Relaxed surfaces of AgMg2AlTe4 (I-4)

Miller indices refer to the conventional cell with roughly a = 6.4 Å, c = 12.5 Å. A slab's termination, or an adsorbate's site, needn't be the most stable one. Unless it was free, the lattice is the bulk crystal's, which may come from another functional.

A (102) slab (5 Ag, 5 Al, 10 Mg and 20 Te atoms), relaxed in r2SCAN+rVV10 with the first 8 atoms held:
40
Lattice="6.3295 0 0 0 17.9337 0 0 0 23.5456" pbc="T T F"
Te 1.511 4.54 11.683
Mg 3.165 2.281 11.775
Mg 3.165 6.764 11.775
Te 1.66 9.093 11.76
Al 3.165 11.247 11.775
Te 1.654 13.398 11.793
Ag 3.165 15.731 11.775
Te 1.505 0.025 11.862
Te 1.506 8.999 6.728
Te 1.611 17.779 7.127
Te 1.531 13.551 7.239
Te 1.235 4.524 7.262
Mg 2.656 6.809 7.837
Mg 2.706 11.097 7.843
Ag 2.604 2.272 7.944
Al 2.72 15.688 8.019
Ag 0.421 8.937 9.244
Mg 0.095 0.129 9.428
Te 4.814 2.36 9.544
Al 6.284 4.547 9.492
Te 4.789 15.753 9.511
Te 4.86 6.769 9.567
Mg 6.281 13.378 9.567
Te 4.739 11.075 9.66
Te 4.659 11.279 13.93
Al 6.285 0.053 14.012
Te 4.889 2.294 13.992
Mg 6.276 9.019 14.042
Te 4.893 15.773 13.958
Te 4.698 6.634 14.092
Ag 0.354 4.531 14.237
Mg 0.136 13.409 14.198
Al 2.634 6.74 15.638
Mg 2.709 15.67 15.646
Mg 2.731 2.359 15.659
Ag 2.528 11.211 15.669
Te 1.323 0.086 16.237
Te 1.401 8.816 16.4
Te 1.423 13.516 16.581
Te 1.647 4.633 16.686

A (110) slab (6 Ag, 6 Al, 12 Mg and 24 Te atoms), relaxed in r2SCAN+rVV10 with the first 24 atoms held:
48
Lattice="8.9513 0 0 0 12.703 0 0 0 27.827" pbc="T T F"
Te 2.234 1.64 11.57
Te 6.71 7.991 11.57
Mg 0 0 11.676
Ag 4.476 0 11.676
Ag 0 6.351 11.676
Mg 4.476 6.351 11.676
Te 6.717 1.64 11.781
Te 2.242 7.991 11.781
Mg 2.238 3.176 13.913
Al 6.713 3.176 13.913
Te 4.581 4.712 13.91
Te 8.846 4.712 13.917
Al 2.238 9.527 13.913
Mg 6.713 9.527 13.913
Te 0.105 11.063 13.91
Te 4.37 11.063 13.917
Te 6.71 1.64 16.046
Te 2.234 7.991 16.046
Ag 0 0 16.151
Mg 4.476 0 16.151
Mg 0 6.351 16.151
Ag 4.476 6.351 16.151
Te 2.242 1.64 16.257
Te 6.717 7.991 16.257
Te 2.633 1.928 7.113
Te 6.613 8.222 7.221
Ag 1.027 0.142 8.096
Mg 8.076 6.977 8.976
Te 4.651 11.462 9.173
Al 2.515 3.068 9.331
Te 4.377 4.958 9.298
Al 6.437 9.621 9.321
Te 0.201 4.573 9.417
Te 8.836 10.953 9.543
Mg 6.647 3.579 9.865
Mg 2.48 10.153 10.043
Mg 6.471 3.801 17.784
Mg 2.305 9.931 17.962
Te 0.116 4.601 18.284
Te 8.75 10.925 18.41
Al 2.514 3.27 18.506
Al 6.437 9.419 18.496
Te 4.574 11.31 18.529
Te 4.3 5.11 18.654
Mg 0.875 0.625 18.851
Ag 7.924 6.494 19.731
Te 2.338 1.871 20.606
Te 6.318 8.28 20.714

A (001) slab (2 Ag, 2 Al, 4 Mg and 8 Te atoms), relaxed in r2SCAN+rVV10 with the first 6 atoms held:
16
Lattice="6.3295 0 0 0 6.3295 0 0 0 27.103" pbc="T T F"
Te 4.824 1.654 11.912
Te 1.505 4.675 11.912
Mg 0 0 13.551
Ag 3.165 3.165 13.551
Te 1.654 1.505 15.191
Te 4.675 4.824 15.191
Ag 0 0 8.681
Te 1.738 1.934 8.778
Te 4.591 4.396 8.778
Mg 3.165 0 10.237
Al 0 3.165 10.278
Al 3.165 0 16.813
Mg 0 3.165 16.819
Mg 3.165 3.165 16.942
Te 4.706 1.451 18.343
Te 1.623 4.879 18.343

A (105) slab (5 Ag, 5 Al, 10 Mg and 20 Te atoms), relaxed in r2SCAN+rVV10 with the first 16 atoms held:
40
Lattice="6.3295 0 0 -3.1648 17.051 0 0 0 27.6431" pbc="T T F"
Te -1.505 10.386 11.642
Ag 3.165 5.303 11.916
Te 4.675 0.358 12.133
Al 0 12.36 12.505
Te 1.505 7.316 12.875
Mg 0 2.366 13.094
Te -1.511 14.329 13.37
Mg 3.165 9.423 13.684
Te 4.824 4.512 14
Ag 0 16.48 14.273
Te 1.511 11.535 14.491
Al 0 6.486 14.863
Te 1.505 1.442 15.232
Mg 3.165 13.543 15.452
Te -1.511 8.455 15.728
Mg 3.165 3.549 16.042
Te 4.122 2.182 8.04
Ag 6.119 0.582 8.581
Te -1.439 16.02 9.272
Te 4.36 6.335 9.541
Mg 5.57 3.917 9.591
Al 2.994 1.079 10.122
Te 1.021 13.449 10.357
Ag 2.943 11.759 10.527
Te 1.562 3.175 11.026
Mg -0.474 7.855 11.062
Mg 3.085 15.22 11.24
Te 1.53 15.6 16.442
Ag 0.272 10.436 16.765
Te 1.336 5.544 16.921
Al -0.078 0.568 17.268
Mg 2.705 7.851 17.357
Mg 3.092 0.606 17.543
Te -1.759 12.355 17.51
Te 4.827 2.589 18.104
Mg -0.307 14.461 18.667
Al 2.475 11.91 19.009
Te 1.5 9.555 19.085
Te -1.872 16.727 19.292
Te 1.53 13.662 20.495
